Relaxed structures from a DFT study of these cases:
- H2 adsorbed on a full inhibitor layer of benzotriazole (bound by benzotriazole + OH* → C6H4N3* + H2O; 3.6 per nm²) on amorphous Al2O3 with 7.2 OH per nm²
- the reaction C6H4N3* + H2 → benzotriazole + H* at a full inhibitor layer of benzotriazole (bound by benzotriazole + OH* → C6H4N3* + H2O; 3.6 per nm²) on amorphous Al2O3 with 7.2 OH per nm²

They can include metastable forms and reference structures, such as a clean host or a free molecule. Learned potentials proposed many of the starting structures, and made any amorphous part.

A slab (Al36C24H26N12O57), relaxed in r2SCAN+rVV10 with the first 52 atoms held:
155
Lattice="10.3634 0 0 -0.0736 10.699 0 0 0 32.5" pbc="T T F"
H 0.559 4.656 6
H 9.607 0.713 6.199
H 5.632 10.403 6.731
O 0.467 5.129 6.829
O 9.748 10.666 6.761
H 9.216 6.821 7.071
O 5.081 10.394 7.52
H 5.85 3.325 7.611
H 1.074 0.032 7.696
O 8.667 6.339 7.703
O 9.895 2.857 7.856
O 7.309 9.059 7.923
O 7.394 1.112 8.008
O 5.21 2.731 8.013
O 2.407 3.369 8.13
Al 9.449 4.684 8.081
Al 1.776 5.05 8.104
O 2.843 6.349 8.106
Al 8.641 10.293 8.097
O 1.708 0.529 8.281
Al 1.059 2.227 8.485
Al 5.694 1.061 8.626
O 7.882 4.029 8.639
O 9.609 8.793 8.656
Al 8.473 2.212 8.85
Al 5.698 9.097 8.78
Al 8.071 7.672 8.858
O 3.776 9.044 9.201
Al 3.864 3.176 9.336
O 0.419 4.942 9.326
O 9.387 0.712 9.424
Al 3.141 7.388 9.432
O 4.031 1.361 9.509
O 6.329 7.542 9.528
Al 2.936 10.63 9.5
O 5.972 10.427 9.972
Al 6.879 4.149 10.114
O 0.801 2.328 10.245
O 5.134 4.168 10.174
Al 10.305 8.272 10.16
O 1.593 7.613 10.329
O 9.011 7.104 10.36
O 7.605 2.534 10.503
O 2.728 4.054 10.619
Al 0.226 0.58 10.739
O 4.096 6.629 10.674
Al 0.954 4.024 10.781
O 1.936 10.629 10.955
O 7.274 5.504 11.122
Al 5.875 6.843 11.183
O 9.971 9.604 11.252
Al 4.009 4.947 11.604
Al 8.886 5.94 11.69
Al 5.911 10.139 11.669
O 10.079 4.588 11.943
Al 8.039 1.798 12.079
Al 1.982 7.28 12.094
O 9.769 1.329 12.194
O 6.362 8.422 12.169
O 7.082 0.426 12.523
O 2.477 5.644 12.569
O 5.232 5.963 12.617
O 4.413 10.512 12.609
O 0.265 7.474 12.681
Al 2.531 10.4 12.69
O 4.491 3.571 12.788
Al 10.076 9.173 12.91
O 2.73 8.548 13.082
O 7.588 3.071 13.18
O 2.32 1.435 13.32
O 8.657 6 13.489
O 0.861 10.27 13.552
Al 0.386 1.265 13.704
Al 3.514 2.553 13.825
Al 6.002 3.304 13.787
Al 9.79 4.414 13.787
Al 7.059 8.493 13.819
O 8.803 8.732 14.038
Al 5.178 0.125 14.245
O 0.199 2.913 14.283
Al 2.314 5.344 14.306
Al 5.152 6.131 14.322
O 5.063 1.864 14.497
O 0.624 5.565 14.547
Al 10.005 7.071 14.468
O 6.515 7.139 14.786
O 6.541 9.911 14.799
O 2.815 3.77 14.907
O 6.073 4.706 14.891
O 3.51 6.574 14.853
O 9.314 0.928 14.991
Al 2.801 8.301 14.959
Al 7.664 5.637 15.054
O 3.772 9.915 15.118
O 0.981 8.107 15.184
O 8.754 4.254 15.289
Al 8.019 10.542 15.59
Al 9.37 2.641 15.681
H 2.204 3.271 15.677
O 8.885 6.741 15.927
H 0.633 8.698 15.916
H 3.835 10.037 16.124
H 8.563 7.534 16.372
N 7.157 1.165 16.691
N 1.61 2.496 16.713
N 7.803 2.338 16.769
H 1.454 5.729 16.882
N 2.982 8.214 16.921
N 8.697 9.493 17.014
N 0.308 2.497 17.101
N 10.066 9.372 17.131
N 6.053 1.133 17.391
N 2.395 1.914 17.559
C 7.07 3.132 17.579
N 3.589 9.23 17.569
H 8.168 5.006 17.765
C 1.868 6.117 17.806
C 2.602 7.308 17.862
C 5.959 2.358 17.981
C 7.278 4.444 18.03
H 6.003 9.341 18.113
C 8.166 9.082 18.21
C 0.28 1.866 18.315
N 0.039 8.897 18.281
C 1.614 1.495 18.594
C 6.857 9.017 18.692
C 5.008 2.892 18.863
C 6.311 4.957 18.866
N 3.639 9.04 18.853
H 1.029 4.564 19.001
C 1.606 5.483 19.004
C 9.262 8.69 19.001
H 8.59 1.856 19.061
C 3.031 7.841 19.095
C 9.62 1.579 19.23
H 4.163 2.308 19.187
H 6.415 5.97 19.237
C 5.193 4.192 19.274
C 1.965 0.823 19.77
H 2.981 0.491 19.939
H 4.465 4.651 19.931
C 6.702 8.545 19.982
C 2.049 6.007 20.237
C 2.762 7.187 20.302
C 9.091 8.194 20.296
C 9.984 0.933 20.393
H 5.699 8.496 20.387
C 0.952 0.554 20.661
C 7.798 8.131 20.771
H 9.946 7.882 20.883
H 9.214 0.694 21.117
H 1.811 5.469 21.148
H 3.085 7.608 21.247
H 1.173 0.027 21.581
H 7.61 7.757 21.77

A slab (Al36C24H28N12O57), relaxed in r2SCAN+rVV10 with the first 52 atoms held:
157
Lattice="10.3634 0 0 -0.0736 10.699 0 0 0 32.5" pbc="T T F"
H 0.559 4.656 6
H 9.607 0.713 6.199
H 5.632 10.403 6.731
O 0.467 5.129 6.829
O 9.748 10.666 6.761
H 9.216 6.821 7.071
O 5.081 10.394 7.52
H 5.85 3.325 7.611
H 1.074 0.032 7.696
O 8.667 6.339 7.703
O 9.895 2.857 7.856
O 7.309 9.059 7.923
O 7.394 1.112 8.008
O 5.21 2.731 8.013
O 2.407 3.369 8.13
Al 9.449 4.684 8.081
Al 1.776 5.05 8.104
O 2.843 6.349 8.106
Al 8.641 10.293 8.097
O 1.708 0.529 8.281
Al 1.059 2.227 8.485
Al 5.694 1.061 8.626
O 7.882 4.029 8.639
O 9.609 8.793 8.656
Al 8.473 2.212 8.85
Al 5.698 9.097 8.78
Al 8.071 7.672 8.858
O 3.776 9.044 9.201
Al 3.864 3.176 9.336
O 0.419 4.942 9.326
O 9.387 0.712 9.424
Al 3.141 7.388 9.432
O 4.031 1.361 9.509
O 6.329 7.542 9.528
Al 2.936 10.63 9.5
O 5.972 10.427 9.972
Al 6.879 4.149 10.114
O 0.801 2.328 10.245
O 5.134 4.168 10.174
Al 10.305 8.272 10.16
O 1.593 7.613 10.329
O 9.011 7.104 10.36
O 7.605 2.534 10.503
O 2.728 4.054 10.619
Al 0.226 0.58 10.739
O 4.096 6.629 10.674
Al 0.954 4.024 10.781
O 1.936 10.629 10.955
O 7.274 5.504 11.122
Al 5.875 6.843 11.183
O 9.971 9.604 11.252
Al 4.009 4.947 11.604
Al 8.883 5.931 11.687
Al 5.929 10.144 11.657
O 10.093 4.597 11.958
Al 8.046 1.804 12.079
Al 1.981 7.296 12.101
O 6.371 8.413 12.129
O 9.778 1.341 12.187
O 7.103 0.422 12.526
O 4.427 10.537 12.542
O 2.485 5.672 12.587
O 5.231 5.976 12.629
O 0.262 7.519 12.739
Al 2.559 10.424 12.707
O 4.502 3.569 12.767
Al 10.063 9.215 12.921
O 2.746 8.554 13.068
O 7.589 3.058 13.2
O 2.315 1.483 13.302
O 8.682 6.025 13.488
O 0.881 10.282 13.549
Al 0.423 1.284 13.679
Al 5.99 3.303 13.783
Al 9.834 4.428 13.81
Al 7.012 8.462 13.78
Al 3.482 2.627 13.861
O 8.736 8.899 14.061
Al 5.163 0.163 14.186
O 0.203 2.911 14.309
Al 2.356 5.364 14.335
Al 5.145 6.122 14.338
O 5.047 1.886 14.496
Al 10.071 7.058 14.501
O 0.656 5.567 14.577
O 6.444 9.849 14.731
O 6.529 7.12 14.779
O 9.334 0.897 14.922
O 2.856 3.837 14.935
O 6.083 4.703 14.896
O 3.526 6.643 14.9
Al 2.822 8.366 14.942
O 3.614 10.084 14.935
Al 7.674 5.634 15.025
O 1.007 8.128 15.236
O 8.757 4.254 15.298
Al 8.07 10.391 15.352
Al 9.285 2.586 15.607
O 8.897 6.75 15.898
H 3.459 10.387 15.902
H 0.655 8.705 15.972
H 1.87 3.369 16.061
H 8.563 7.533 16.351
N 7.164 1.003 16.48
N 7.713 2.212 16.666
N 3.078 8.566 16.918
N 8.629 9.42 16.916
N 1.435 3.006 16.979
N 0.205 2.484 17.09
N 6.116 0.788 17.223
N 9.981 9.357 17.156
N 3.106 9.857 17.345
H 2.949 5.704 17.426
C 6.969 2.833 17.613
H 10.151 5.414 17.713
H 5.859 8.927 17.671
C 5.962 1.91 17.977
N 2.164 2.96 18.047
H 7.871 4.782 17.985
C 2.979 7.797 18.036
C 8.008 8.904 18.025
C 7.09 4.077 18.245
C 2.905 6.416 18.241
C 6.665 8.655 18.34
N 10.238 8.839 18.311
C 0.139 2.037 18.375
H 0.067 5.309 18.396
N 3.045 9.967 18.634
H 8.574 1.052 18.659
C 9.048 8.538 18.905
C 5.059 2.18 19.012
C 1.382 2.355 18.974
C 9.515 1.35 19.096
C 2.951 8.698 19.125
H 4.304 1.448 19.273
C 6.189 4.331 19.256
C 2.769 5.987 19.546
C 5.203 3.393 19.642
C 6.424 8.059 19.562
H 2.69 4.924 19.733
H 6.241 5.278 19.779
H 5.4 7.847 19.845
C 8.787 7.94 20.142
C 1.662 2.028 20.308
C 9.81 1.03 20.4
C 2.818 8.25 20.441
H 4.541 3.66 20.458
C 7.464 7.713 20.453
C 2.722 6.886 20.633
H 2.618 2.267 20.753
H 9.6 7.662 20.801
H 9.076 0.482 20.979
C 0.679 1.37 21.005
H 2.786 8.952 21.265
H 7.206 7.249 21.398
H 2.609 6.49 21.635
H 0.85 1.086 22.036

A slab (Al36C24H28N12O57), relaxed in r2SCAN+rVV10 with the first 52 atoms held:
157
Lattice="10.3634 0 0 -0.0736 10.699 0 0 0 32.5" pbc="T T F"
H 0.559 4.656 6
H 9.607 0.713 6.199
H 5.632 10.403 6.731
O 0.467 5.129 6.829
O 9.748 10.666 6.761
H 9.216 6.821 7.071
O 5.081 10.394 7.52
H 5.85 3.325 7.611
H 1.074 0.032 7.696
O 8.667 6.339 7.703
O 9.895 2.857 7.856
O 7.309 9.059 7.923
O 7.394 1.112 8.008
O 5.21 2.731 8.013
O 2.407 3.369 8.13
Al 9.449 4.684 8.081
Al 1.776 5.05 8.104
O 2.843 6.349 8.106
Al 8.641 10.293 8.097
O 1.708 0.529 8.281
Al 1.059 2.227 8.485
Al 5.694 1.061 8.626
O 7.882 4.029 8.639
O 9.609 8.793 8.656
Al 8.473 2.212 8.85
Al 5.698 9.097 8.78
Al 8.071 7.672 8.858
O 3.776 9.044 9.201
Al 3.864 3.176 9.336
O 0.419 4.942 9.326
O 9.387 0.712 9.424
Al 3.141 7.388 9.432
O 4.031 1.361 9.509
O 6.329 7.542 9.528
Al 2.936 10.63 9.5
O 5.972 10.427 9.972
Al 6.879 4.149 10.114
O 0.801 2.328 10.245
O 5.134 4.168 10.174
Al 10.305 8.272 10.16
O 1.593 7.613 10.329
O 9.011 7.104 10.36
O 7.605 2.534 10.503
O 2.728 4.054 10.619
Al 0.226 0.58 10.739
O 4.096 6.629 10.674
Al 0.954 4.024 10.781
O 1.936 10.629 10.955
O 7.274 5.504 11.122
Al 5.875 6.843 11.183
O 9.971 9.604 11.252
Al 4.009 4.947 11.604
Al 8.882 5.935 11.688
Al 5.926 10.14 11.66
O 10.09 4.599 11.951
Al 8.045 1.802 12.079
Al 1.984 7.297 12.1
O 6.376 8.414 12.14
O 9.777 1.333 12.194
O 7.099 0.421 12.522
O 2.483 5.663 12.581
O 5.233 5.972 12.623
O 4.426 10.533 12.562
O 0.271 7.51 12.728
Al 2.555 10.408 12.696
O 4.465 3.597 12.819
Al 10.072 9.204 12.917
O 2.753 8.547 13.079
O 7.566 3.067 13.173
O 2.322 1.458 13.309
O 8.678 6.036 13.485
O 0.886 10.271 13.54
Al 0.414 1.27 13.701
Al 5.99 3.308 13.797
Al 9.827 4.424 13.8
Al 7.043 8.469 13.788
Al 3.493 2.576 13.863
O 8.773 8.861 14.072
Al 5.187 0.14 14.205
O 0.213 2.915 14.289
Al 2.34 5.38 14.32
Al 5.158 6.132 14.331
O 5.05 1.874 14.499
Al 10.057 7.067 14.5
O 0.65 5.567 14.567
O 6.499 9.864 14.741
O 6.534 7.128 14.778
O 6.076 4.709 14.9
O 3.529 6.607 14.89
O 9.357 0.905 14.952
O 2.808 3.803 14.954
Al 7.678 5.638 15.034
Al 2.835 8.348 14.966
O 3.722 9.999 15.013
O 1.018 8.114 15.233
O 8.749 4.251 15.266
Al 8.09 10.413 15.413
Al 9.332 2.615 15.646
H 2.147 3.5 15.773
O 8.9 6.741 15.911
H 0.664 8.678 15.981
H 3.704 10.213 16.037
H 1.912 0.72 16.086
H 1.275 0.374 16.256
H 8.574 7.523 16.373
N 7.186 1.032 16.51
N 7.736 2.244 16.663
N 3.079 8.443 16.947
N 1.434 3.1 16.972
N 8.654 9.416 16.95
N 0.182 2.616 17.132
N 6.121 0.848 17.238
N 10.011 9.337 17.164
H 2.211 5.695 17.354
N 3.421 9.668 17.419
C 6.977 2.903 17.569
H 5.896 9.037 17.805
C 5.956 2 17.943
H 7.897 4.851 17.901
N 2.18 2.926 18.017
C 2.796 7.681 18.038
C 7.087 4.173 18.149
C 8.052 8.943 18.089
C 2.363 6.361 18.194
N 10.286 8.85 18.326
C 0.135 2.077 18.386
C 6.714 8.751 18.452
H 8.525 1.194 18.713
N 3.384 9.75 18.709
C 1.414 2.289 18.945
C 5.013 2.329 18.92
C 9.106 8.581 18.953
C 9.505 1.404 19.113
C 6.135 4.489 19.095
H 4.252 1.61 19.189
C 2.986 8.522 19.157
C 5.118 3.583 19.477
C 2.123 5.932 19.483
H 1.785 4.915 19.642
H 6.171 5.462 19.571
C 6.492 8.209 19.703
H 5.47 8.054 20.026
C 1.725 1.875 20.247
H 4.398 3.905 20.219
C 8.866 8.026 20.213
C 9.832 0.99 20.386
C 2.743 8.075 20.457
C 2.309 6.773 20.601
C 7.547 7.851 20.572
H 2.704 2.05 20.673
H 9.691 7.746 20.856
H 9.089 0.455 20.966
C 0.738 1.226 20.952
H 2.883 8.734 21.305
H 7.304 7.423 21.537
H 2.102 6.38 21.59
H 0.937 0.88 21.959

A slab (Al36C24H26N12O57), relaxed in r2SCAN+rVV10 with the first 52 atoms held:
155
Lattice="10.3634 0 0 -0.0736 10.699 0 0 0 32.5" pbc="T T F"
H 0.559 4.656 6
H 9.607 0.713 6.199
H 5.632 10.403 6.731
O 0.467 5.129 6.829
O 9.748 10.666 6.761
H 9.216 6.821 7.071
O 5.081 10.394 7.52
H 5.85 3.325 7.611
H 1.074 0.032 7.696
O 8.667 6.339 7.703
O 9.895 2.857 7.856
O 7.309 9.059 7.923
O 7.394 1.112 8.008
O 5.21 2.731 8.013
O 2.407 3.369 8.13
Al 9.449 4.684 8.081
Al 1.776 5.05 8.104
O 2.843 6.349 8.106
Al 8.641 10.293 8.097
O 1.708 0.529 8.281
Al 1.059 2.227 8.485
Al 5.694 1.061 8.626
O 7.882 4.029 8.639
O 9.609 8.793 8.656
Al 8.473 2.212 8.85
Al 5.698 9.097 8.78
Al 8.071 7.672 8.858
O 3.776 9.044 9.201
Al 3.864 3.176 9.336
O 0.419 4.942 9.326
O 9.387 0.712 9.424
Al 3.141 7.388 9.432
O 4.031 1.361 9.509
O 6.329 7.542 9.528
Al 2.936 10.63 9.5
O 5.972 10.427 9.972
Al 6.879 4.149 10.114
O 0.801 2.328 10.245
O 5.134 4.168 10.174
Al 10.305 8.272 10.16
O 1.593 7.613 10.329
O 9.011 7.104 10.36
O 7.605 2.534 10.503
O 2.728 4.054 10.619
Al 0.226 0.58 10.739
O 4.096 6.629 10.674
Al 0.954 4.024 10.781
O 1.936 10.629 10.955
O 7.274 5.504 11.122
Al 5.875 6.843 11.183
O 9.971 9.604 11.252
Al 4.009 4.947 11.604
Al 8.882 5.945 11.692
Al 5.933 10.145 11.678
O 10.061 4.58 11.94
Al 8.09 1.786 12.076
Al 1.948 7.284 12.085
O 9.823 1.331 12.221
O 6.361 8.406 12.162
O 7.159 0.396 12.49
O 2.446 5.65 12.536
O 5.23 5.958 12.617
O 4.43 10.485 12.621
O 0.216 7.475 12.685
Al 2.535 10.359 12.7
O 4.492 3.587 12.785
Al 10.028 9.189 12.914
O 2.73 8.503 13.085
O 2.315 1.415 13.238
O 7.616 3.074 13.175
O 8.624 5.971 13.506
O 0.864 10.22 13.569
Al 3.502 2.524 13.747
Al 0.444 1.219 13.778
Al 6.009 3.281 13.759
Al 9.722 4.38 13.772
Al 7.011 8.462 13.819
O 8.752 8.761 14.066
Al 5.07 0.093 14.311
O 0.213 2.915 14.295
Al 2.275 5.371 14.26
Al 5.144 6.099 14.32
O 5.029 1.854 14.447
O 0.582 5.535 14.519
Al 9.983 7.051 14.464
H 1.648 3.325 14.811
O 2.595 3.697 14.761
O 3.497 6.522 14.843
O 6.499 7.106 14.804
O 6.444 9.871 14.781
O 9.189 0.932 14.869
O 6.059 4.666 14.886
Al 2.773 8.285 14.981
Al 7.647 5.603 15.088
O 3.537 10.003 15.053
O 0.967 8.06 15.199
O 8.737 4.196 15.326
Al 7.971 10.491 15.5
Al 9.331 2.558 15.677
O 8.872 6.718 15.935
H 0.586 8.68 15.906
H 3.151 10.496 15.867
N 1.322 1.315 16.066
H 8.564 7.51 16.394
N 7.117 1.143 16.62
N 2.217 0.722 16.807
N 0.425 1.985 16.815
H 1.015 5.986 16.76
N 7.846 2.245 16.894
N 3.042 8.107 16.918
N 5.88 1.228 17.026
N 10.056 9.389 17.041
N 8.685 9.53 16.983
C 7.012 3.107 17.521
C 5.758 2.462 17.593
N 3.942 8.848 17.602
C 1.507 6.228 17.691
C 2.476 7.231 17.803
H 8.176 4.902 17.938
C 7.204 4.422 17.972
C 1.907 0.977 18.115
C 0.74 1.769 18.118
H 3.668 2.67 18.135
C 4.638 3.142 18.091
N 0.101 9.146 18.238
H 6.063 9.572 18.24
C 8.232 9.377 18.27
C 4.82 4.442 18.502
C 6.086 5.073 18.454
H 0.396 4.786 18.796
C 1.145 5.566 18.849
H 6.17 6.097 18.804
C 6.953 9.402 18.829
H 3.975 5.001 18.879
N 3.974 8.517 18.862
C 3.064 7.519 19.05
C 9.373 9.129 19.055
C 2.524 0.594 19.311
C 0.111 2.151 19.308
H 9.553 2.721 19.31
H 3.35 10.694 19.311
C 1.716 5.872 20.101
C 2.684 6.851 20.217
C 6.877 9.166 20.189
C 9.284 8.897 20.43
C 1.909 0.991 20.478
C 0.714 1.744 20.479
H 5.895 9.153 20.644
H 1.391 5.322 20.976
H 10.175 8.699 21.014
C 8.02 8.921 20.98
H 3.14 7.094 21.169
H 2.347 0.709 21.428
H 0.259 2.005 21.427
H 7.893 8.74 22.041

A slab (Al36C18H23N9O57), relaxed in r2SCAN+rVV10 with the first 52 atoms held:
143
Lattice="10.3634 0 0 -0.0736 10.699 0 0 0 32.5" pbc="T T F"
H 0.559 4.656 6
H 9.607 0.713 6.199
H 5.632 10.403 6.731
O 0.467 5.129 6.829
O 9.748 10.666 6.761
H 9.216 6.821 7.071
O 5.081 10.394 7.52
H 5.85 3.325 7.611
H 1.074 0.032 7.696
O 8.667 6.339 7.703
O 9.895 2.857 7.856
O 7.309 9.059 7.923
O 7.394 1.112 8.008
O 5.21 2.731 8.013
O 2.407 3.369 8.13
Al 9.449 4.684 8.081
Al 1.776 5.05 8.104
O 2.843 6.349 8.106
Al 8.641 10.293 8.097
O 1.708 0.529 8.281
Al 1.059 2.227 8.485
Al 5.694 1.061 8.626
O 7.882 4.029 8.639
O 9.609 8.793 8.656
Al 8.473 2.212 8.85
Al 5.698 9.097 8.78
Al 8.071 7.672 8.858
O 3.776 9.044 9.201
Al 3.864 3.176 9.336
O 0.419 4.942 9.326
O 9.387 0.712 9.424
Al 3.141 7.388 9.432
O 4.031 1.361 9.509
O 6.329 7.542 9.528
Al 2.936 10.63 9.5
O 5.972 10.427 9.972
Al 6.879 4.149 10.114
O 0.801 2.328 10.245
O 5.134 4.168 10.174
Al 10.305 8.272 10.16
O 1.593 7.613 10.329
O 9.011 7.104 10.36
O 7.605 2.534 10.503
O 2.728 4.054 10.619
Al 0.226 0.58 10.739
O 4.096 6.629 10.674
Al 0.954 4.024 10.781
O 1.936 10.629 10.955
O 7.274 5.504 11.122
Al 5.875 6.843 11.183
O 9.971 9.604 11.252
Al 4.009 4.947 11.604
Al 8.871 5.93 11.7
Al 5.937 10.156 11.689
O 10.102 4.6 11.942
Al 8.088 1.801 12.086
Al 1.928 7.261 12.062
O 6.405 8.419 12.132
O 9.829 1.333 12.218
O 7.173 0.404 12.489
O 2.49 5.672 12.588
O 5.243 5.978 12.638
Al 2.534 10.387 12.651
O 4.433 10.525 12.662
O 4.51 3.585 12.778
O 0.255 7.532 12.802
O 2.75 8.547 12.889
Al 9.992 9.232 12.928
O 2.327 1.416 13.229
O 7.62 3.082 13.191
O 8.712 5.95 13.501
O 0.883 10.215 13.575
Al 3.542 2.503 13.732
Al 0.463 1.225 13.762
Al 6.021 3.345 13.79
Al 9.793 4.407 13.782
Al 6.929 8.498 13.844
O 8.681 8.986 14.082
H 4.816 8.137 14.161
O 0.268 2.924 14.286
Al 2.383 5.312 14.317
Al 5.225 6.285 14.347
Al 5.066 0.101 14.369
O 5.046 1.872 14.485
O 0.693 5.488 14.566
Al 10.266 7.042 14.575
Al 3.161 8.231 14.608
H 1.68 3.285 14.794
O 2.643 3.632 14.788
O 6.442 9.918 14.818
O 9.269 0.962 14.861
O 6.113 4.747 14.879
O 6.717 7.105 14.882
O 3.536 6.435 15.006
Al 7.756 5.625 15.058
O 3.58 9.937 15.177
O 8.809 4.21 15.349
O 1.364 8.021 15.265
Al 8.079 10.427 15.344
Al 9.385 2.571 15.674
O 9.07 6.756 15.916
H 1.015 8.707 15.879
H 3.028 10.433 15.896
N 1.34 1.287 16.08
H 8.684 7.557 16.289
N 7.21 1.091 16.583
N 2.159 0.587 16.813
N 0.49 2 16.834
N 7.902 2.208 16.868
N 8.701 9.487 16.904
N 5.992 1.114 17.05
N 10.047 9.317 17.08
C 7.069 3.017 17.562
C 5.848 2.32 17.674
H 5.953 9.352 17.802
H 8.181 4.842 17.984
C 1.848 0.815 18.121
C 0.766 1.718 18.136
C 7.236 4.314 18.065
C 8.096 9.111 18.071
C 4.736 2.921 18.279
N -0.043 8.857 18.26
H 3.79 2.404 18.355
C 6.754 9.046 18.463
C 6.13 4.89 18.654
C 4.897 4.204 18.752
C 9.138 8.712 18.93
H 6.206 5.898 19.046
H 4.056 4.709 19.21
C 2.392 0.306 19.302
C 0.178 2.132 19.335
H 3.148 10.31 19.283
H 9.701 2.814 19.352
C 6.511 8.589 19.744
H 5.488 8.523 20.095
C 8.874 8.249 20.223
C 1.812 0.722 20.481
C 0.718 1.616 20.495
C 7.553 8.198 20.614
H 9.68 7.944 20.879
H 2.194 0.352 21.424
H 0.291 1.9 21.449
H 7.299 7.844 21.605
